Relaxed structures: Fm-3m Au(111) on R-3m GeSb2Te4(0001)

9 cells of Au(111) on 4 of GeSb2Te4(0001), with [01-1] along [1-210]; the film is strained by −2.3% and −2.3% in the plane and +3.1% along its normal. The learned potential PET-MAD placed the film on the substrate, for up to three pairs of terminations. DFT then relaxed up to 6 Å on each side of the interface, with the rest of the substrate held and the rest of the film rigid, and the same atoms of each slab alone.

The interface (Au45Ge8Sb16Te32), relaxed in r2SCAN+rVV10:
101
Lattice="8.5197 0 0 -4.2598 7.3783 0 0 0 50.4" pbc="T T F"
Te 0.002 2.46 6.659
Te 4.262 2.46 6.659
Te -2.128 6.149 6.659
Te 2.132 6.149 6.659
Sb 2.136 1.232 8.358
Sb 6.395 1.232 8.358
Sb 0.006 4.921 8.358
Sb 4.265 4.921 8.358
Te 0.001 0.002 10.368
Te 4.261 0.002 10.368
Te -2.129 3.692 10.368
Te 2.131 3.692 10.368
Ge 0 2.459 12.025
Ge 4.26 2.459 12.025
Ge -2.13 6.149 12.025
Ge 2.13 6.149 12.025
Te 2.13 1.23 13.714
Te 6.39 1.23 13.714
Te 0 4.919 13.714
Te 4.26 4.919 13.714
Sb 0 0 15.722
Sb 4.26 0 15.722
Sb -2.13 3.689 15.722
Sb 2.13 3.689 15.722
Te 0 2.459 17.422
Te 4.26 2.459 17.422
Te -2.13 6.149 17.422
Te 2.13 6.149 17.422
Te 2.13 1.23 20.377
Te 6.39 1.23 20.377
Te 0 4.919 20.377
Te 4.26 4.919 20.377
Sb 0 0 22.077
Sb 4.26 0 22.077
Sb -2.13 3.689 22.077
Sb 2.13 3.689 22.077
Te 0 2.459 24.086
Te 4.26 2.459 24.086
Te -2.13 6.149 24.086
Te 2.13 6.149 24.086
Ge 2.13 1.23 25.775
Ge 6.39 1.23 25.775
Ge 0 4.919 25.775
Ge 4.26 4.919 25.775
Te 0.015 7.368 27.416
Te -2.116 3.681 27.458
Te 2.141 3.68 27.46
Te -4.246 7.37 27.459
Sb 4.244 2.442 29.421
Sb -2.124 6.165 29.411
Sb 2.102 6.16 29.431
Sb -0.013 2.466 29.526
Te 4.279 4.906 31.087
Te 2.152 1.212 31.231
Te 6.4 1.212 31.253
Te 0.018 4.914 31.251
Au 2.798 2.418 33.889
Au 5.638 2.422 33.897
Au -1.466 4.872 33.901
Au 1.386 4.87 33.906
Au 4.22 4.875 33.879
Au -2.883 7.334 33.892
Au 2.806 7.332 33.907
Au -0.044 2.417 33.966
Au -0.035 7.331 33.978
Au 4.266 3.205 36.345
Au -2.832 5.667 36.349
Au 2.851 5.663 36.348
Au 0.015 0.74 36.376
Au 2.849 0.746 36.39
Au 5.695 0.748 36.39
Au -1.418 3.209 36.38
Au 1.437 3.203 36.374
Au 0.01 5.658 36.392
Au 1.512 1.519 38.8
Au 4.352 1.519 38.8
Au 7.191 1.519 38.8
Au 0.092 3.978 38.8
Au 2.932 3.978 38.8
Au 5.772 3.978 38.8
Au -1.328 6.437 38.8
Au 1.512 6.437 38.8
Au 4.352 6.437 38.8
Au 0.097 2.336 41.254
Au 2.937 2.336 41.254
Au 5.776 2.336 41.254
Au -1.323 4.795 41.254
Au 1.516 4.795 41.254
Au 4.356 4.795 41.254
Au -2.743 7.255 41.254
Au 0.097 7.255 41.254
Au 2.936 7.255 41.254
Au 0.096 0.698 43.771
Au 2.936 0.698 43.771
Au 5.776 0.698 43.771
Au -1.324 3.157 43.771
Au 1.516 3.157 43.771
Au 4.356 3.157 43.771
Au -2.744 5.617 43.771
Au 0.096 5.617 43.771
Au 2.936 5.617 43.771

The strained slab of Fm-3m Au(111) alone (Au45), relaxed in r2SCAN+rVV10:
45
Lattice="8.5197 0 0 -4.2598 7.3783 0 0 0 23.04" pbc="T T F"
Au -0.082 2.431 6.613
Au 2.758 2.431 6.612
Au 5.598 2.431 6.612
Au -1.502 4.89 6.612
Au 1.338 4.89 6.613
Au 4.178 4.89 6.612
Au -2.921 7.349 6.612
Au -0.082 7.349 6.613
Au 2.758 7.349 6.613
Au -0.059 0.782 9.082
Au 2.781 0.782 9.082
Au 5.621 0.782 9.082
Au -1.479 3.241 9.082
Au 1.361 3.241 9.082
Au 4.2 3.241 9.082
Au -2.899 5.701 9.082
Au -0.059 5.701 9.082
Au 2.781 5.7 9.082
Au 1.408 1.58 11.526
Au 4.248 1.58 11.526
Au 7.087 1.58 11.526
Au -0.012 4.039 11.526
Au 2.828 4.039 11.526
Au 5.668 4.039 11.526
Au -1.432 6.498 11.526
Au 1.408 6.498 11.526
Au 4.248 6.498 11.526
Au -0.007 2.397 13.981
Au 2.832 2.397 13.981
Au 5.672 2.397 13.981
Au -1.427 4.856 13.981
Au 1.412 4.856 13.981
Au 4.252 4.856 13.981
Au -2.847 7.316 13.981
Au -0.007 7.316 13.981
Au 2.833 7.316 13.981
Au -0.008 0.759 16.498
Au 2.832 0.759 16.498
Au 5.672 0.759 16.498
Au -1.428 3.218 16.498
Au 1.412 3.218 16.498
Au 4.252 3.218 16.498
Au -2.848 5.678 16.498
Au -0.008 5.678 16.498
Au 2.832 5.678 16.498
